Relaxed point defects in Ni3B2O6 (Pnnm)

Each is one defect in a periodic cell, named by the atoms that it adds and removes. Nearby atoms may have rearranged, and its site needn't be the most stable one. Unless it was free, the lattice is the bulk crystal's, which may come from another functional.

One O vacancy (B24Ni36O71, net moment 2 μB), relaxed in r2SCAN+U:
131
Lattice="-8.9333 5.408 0 4.4667 5.408 8.3119 17.8666 5.408 0" pbc="T T T"
B -1.963 1.366 0.01
O 5.552 1.719 0.011
O -5.541 3.635 0.007
O -1.079 3.71 0.031
O 7.825 3.652 0.013
B 6.505 4.028 0.005
B 10.986 4.029 0.012
B -2.417 4.058 0.022
Ni -8.744 5.427 0.014
Ni -4.493 5.393 0.014
Ni 8.928 5.397 0.006
Ni 13.432 5.411 0.009
B 2.403 6.747 0.005
B -2.047 6.769 0.006
B 6.887 6.79 0.011
B 11.366 6.763 0.009
O 5.554 7.145 0.014
O 10.043 7.121 0.006
O 14.574 7.141 0.013
O 1.09 7.151 0.016
O 7.798 8.939 0.003
O 3.375 9.069 0.017
B 6.535 9.423 0.002
B 10.995 9.396 0.006
B 2.344 1.312 0.054
O 1.4 2.422 0.073
Ni 0.055 5.411 0.121
O -3.129 4.324 1.182
O 5.786 4.297 1.165
O 10.273 4.308 1.175
O -5.847 6.448 1.199
O 3.093 6.437 1.171
O -1.345 6.504 1.182
O 7.586 6.473 1.176
O 12.08 6.493 1.175
O 16.631 6.522 1.168
O 10.296 9.638 1.186
O 5.826 9.733 1.168
Ni 4.452 2.694 1.522
Ni -0.012 8.126 1.536
Ni 4.475 8.113 1.529
Ni 8.925 8.097 1.525
Ni 13.417 8.101 1.531
Ni -0.053 2.784 1.573
Ni -2.257 5.432 2.648
Ni 2.15 5.449 2.624
Ni 6.678 5.406 2.631
Ni 11.16 5.413 2.63
Ni 6.734 10.828 2.616
Ni 11.148 10.779 2.648
O -0.924 3.829 3.012
O 3.528 3.818 2.957
O -3.593 7.034 2.998
O 0.879 7.045 3.006
O 5.357 7.034 3.006
O 9.82 7.015 3.001
O 14.31 7.024 2.994
O -0.911 9.21 3.001
O 3.573 9.212 2.979
O 8.036 9.202 3.008
O 12.507 9.193 3.003
O 9.816 12.467 2.991
B 4.248 4.092 4.126
O 1.121 4.481 4.138
O 5.571 4.462 4.138
Ni 2.227 8.127 4.15
B 4.277 9.507 4.14
Ni 2.223 2.714 4.155
O -1.138 6.378 4.178
O 3.332 6.379 4.17
O 7.787 6.364 4.171
O 12.273 6.369 4.153
B -4.296 6.744 4.167
B 9.108 6.733 4.162
B 13.593 6.744 4.154
B 0.181 6.756 4.179
B 4.648 6.761 4.173
Ni -2.25 8.123 4.169
Ni 6.695 8.123 4.163
Ni 11.162 8.108 4.162
Ni 15.626 8.127 4.172
B -0.199 9.491 4.164
B 8.739 9.484 4.173
B 13.207 9.483 4.17
B 17.669 9.511 4.171
O 1.121 9.87 4.16
O 5.596 9.881 4.159
O 10.058 9.861 4.173
O 14.525 9.872 4.172
O 7.8 11.785 4.157
O 12.253 11.772 4.165
B 9.118 12.17 4.159
O 3.558 3.798 5.299
O 0.905 7.03 5.334
O 9.821 7.012 5.329
O 14.294 7.034 5.324
O 5.35 7.06 5.342
O -0.899 9.205 5.332
O 3.547 9.235 5.3
O 8.031 9.209 5.344
O 12.499 9.2 5.332
O 16.977 9.219 5.337
O 9.826 12.441 5.325
O 14.286 12.429 5.328
Ni 2.27 5.427 5.699
Ni 6.676 5.389 5.694
Ni 2.231 10.83 5.69
Ni 11.164 10.815 5.693
Ni 15.629 10.824 5.701
Ni 6.704 10.87 5.681
Ni 0.014 8.106 6.801
Ni 8.963 8.088 6.786
Ni 13.39 8.103 6.802
Ni 4.378 8.18 6.756
Ni 8.939 13.532 6.802
Ni 13.383 13.513 6.793
O -3.108 9.645 7.141
O 10.273 9.703 7.144
O 19.227 9.742 7.149
O 7.592 11.936 7.15
O 3.22 6.534 7.153
O 7.518 6.475 7.181
O 1.351 9.723 7.162
O 14.744 9.711 7.157
O 5.781 9.808 7.164
O 3.121 11.915 7.154
O 12.051 11.886 7.156
O 16.548 11.902 7.157
B 6.542 9.026 7.977
O 7.856 9.111 8.276
Ni 8.923 10.816 8.3
